Relaxed structures from a DFT study of Al on Zn's site next to a vacancy of In in InGaZnO4 (P2/m); Ga and Zn ordered in rows, on the In site with 6 O at a mean 2.19 Å

They can include metastable forms, forms that only their symmetry keeps from distorting, and reference structures, such as a clean host or a free molecule. Many lattices were held, and may come from another functional. Learned potentials proposed many of the starting structures, and made any amorphous part.

A supercell with the defect (1 Al, 24 Ga, 23 In, 96 O and 23 Zn atoms, charge -1, net moment 1 μB), relaxed in HSE06:
167
Lattice="-6.6269 -7.6318 8.5523 -6.6422 7.5823 -8.6074 -3.3892 -9.5682 -8.6349" pbc="T T T"
O -9.969 -1.946 -15.001
Ga -8.371 -2.919 -14.685
O -13.331 -5.803 -12.836
O -6.73 -5.781 -12.801
O -8.377 -2.918 -12.778
O -10.002 -0.094 -12.776
O -10.009 -5.772 -12.705
O -11.638 -2.918 -12.668
O -8.329 2.794 -12.681
In -11.68 -4.851 -11.687
In -8.353 -4.856 -11.675
In -6.685 -1.964 -11.662
In -8.321 0.901 -11.652
In -10.007 -1.981 -11.612
O -11.711 -6.769 -10.702
O -6.715 -3.881 -10.674
O -8.346 -1.022 -10.659
O -8.363 -6.735 -10.561
O -10.003 -3.901 -10.559
Zn -11.678 -6.75 -8.72
Zn -5.039 -6.718 -8.671
Zn -6.682 -3.868 -8.689
Zn -8.327 -1.012 -8.667
Ga -6.704 -9.575 -8.629
Ga -8.365 -6.737 -8.635
Ga -10.017 -3.889 -8.611
Ga -11.66 -1.025 -8.605
Ga -5.037 -0.997 -8.614
Ga -6.675 1.857 -8.614
Ga -8.303 4.718 -8.619
O -10.04 -2.008 -8.459
O -13.406 -7.74 -8.436
O -8.397 -4.855 -8.402
O -9.964 -7.655 -8.308
O -6.751 -7.681 -8.342
O -11.61 -4.819 -8.342
O -4.976 -4.782 -8.286
O -6.619 -1.936 -8.3
O -8.266 0.928 -8.291
O -6.695 3.728 -8.329
O -13.419 -9.647 -6.517
O -6.714 -9.62 -6.485
O -15.064 -6.794 -6.527
O -10.053 -3.886 -6.469
O -11.658 -1.024 -6.535
O -8.346 4.732 -6.455
O -9.964 -9.55 -6.361
O -11.618 -6.701 -6.371
O -8.401 -6.739 -6.431
O -13.268 -3.869 -6.436
O -3.396 -3.853 -6.443
O -5.04 -1.014 -6.446
O -6.693 1.83 -6.416
O -4.935 -6.668 -6.343
O -6.601 -3.815 -6.314
O -8.251 -0.976 -6.334
O -9.896 1.89 -6.345
O -4.919 4.794 -6.328
Ga -8.339 -10.529 -6.178
Ga -9.998 -7.663 -6.161
Zn -11.687 -10.554 -6.113
Zn -13.335 -7.696 -6.116
Zn -6.686 -7.662 -6.088
Ga -3.362 -7.66 -6.071
Ga -11.654 -4.814 -6.15
Zn -8.337 -4.801 -6.067
Ga -4.983 -4.778 -6.112
Ga -6.631 -1.933 -6.106
Ga -8.289 0.912 -6.127
Zn -6.644 3.775 -6.064
Zn -5.029 -10.516 -6.026
Zn -9.988 -1.952 -6.038
Zn -4.988 0.92 -6.026
O -13.082 -2.06 -4.305
O -8.341 -10.522 -4.233
O -10.01 -7.67 -4.221
O -11.656 -4.825 -4.224
O -4.983 -4.788 -4.174
O -3.478 -2.004 -4.178
O -6.629 -1.923 -4.167
O -8.311 0.91 -4.19
O -9.989 -13.386 -4.092
O -11.656 -10.536 -4.126
O -13.299 -7.685 -4.13
O -6.649 -7.648 -4.096
O -8.308 -4.776 -4.083
O -9.95 -1.931 -4.071
O -11.603 0.912 -4.104
O -4.979 0.924 -4.053
In -11.678 -12.474 -3.129
In -8.356 -12.446 -3.108
In -10.004 -9.579 -3.128
In -6.687 -9.568 -3.079
In -11.659 -6.704 -3.108
In -8.335 -6.7 -3.095
In -5.018 -6.701 -3.056
In -13.346 -3.779 -3.111
In -10.003 -3.845 -3.084
In -6.655 -3.834 -3.074
In -11.713 -1.007 -3.087
In -8.325 -0.99 -3.067
In -9.978 1.846 -3.076
In -6.636 1.874 -3.064
In -3.3 -3.855 -2.957
In -3.269 1.795 -3.039
In -4.991 -0.934 -2.939
O -11.703 -14.351 -2.079
O -6.718 -11.491 -2.09
O -8.364 -8.625 -2.108
O -10.007 -5.769 -2.094
O -11.652 -2.926 -2.057
O -8.351 -14.332 -1.985
O -10.011 -11.47 -1.998
O -11.649 -8.63 -1.998
O -5.025 -8.609 -1.953
O -13.294 -5.769 -1.993
O -3.37 -5.798 -2.041
O -6.664 -5.741 -1.97
O -8.308 -2.893 -1.958
O -5.004 -2.895 -2.049
O -6.717 -0.029 -2.027
O -1.702 -3.063 -1.855
O -9.96 -0.049 -1.948
O -3.506 0.056 -1.835
Ga -8.385 -14.373 -0.065
Ga -10.014 -11.492 -0.069
Zn -6.69 -11.483 -0.091
Zn -8.302 -8.593 -0.12
Zn -9.98 -5.75 -0.097
Zn -3.332 -5.725 -0.054
Zn -11.633 -2.898 -0.096
Zn -4.996 -2.884 -0.054
Ga -6.668 -5.749 -0.011
Ga -8.322 -2.901 -0.022
Ga -10.005 -0.05 -0.032
Zn -6.645 -0.029 -0.05
O -8.429 -12.492 0.145
O -11.702 -6.756 0.142
O -5.05 -6.717 0.149
O -9.972 -15.411 0.216
O -10.038 -9.6 0.153
O -8.271 -6.667 0.249
O -6.711 -3.859 0.165
O -8.389 -1.02 0.212
O -11.7 -0.899 0.249
O -1.554 -0.898 0.178
O -6.621 -9.539 0.258
O -9.925 -3.8 0.28
O -3.285 -3.777 0.353
O -4.929 -0.954 0.363
O -6.666 -5.759 2.08
O -8.223 -8.548 2.223
O -9.923 -5.715 2.181
O -8.336 -2.928 2.156
O -4.926 -2.848 2.294
Zn -9.918 -9.529 2.365
Zn -8.333 -12.427 2.507
Ga -6.617 -9.545 2.467
Ga -8.277 -6.663 2.481
Zn -4.98 -6.681 2.534
Ga -9.94 -3.844 2.457
Ga -3.299 -3.803 2.462
Zn -6.636 -3.849 2.571
O -8.277 -6.464 4.318
In -6.677 -5.802 5.526
O -6.436 -7.52 6.72
Al -6.607 -7.618 8.455
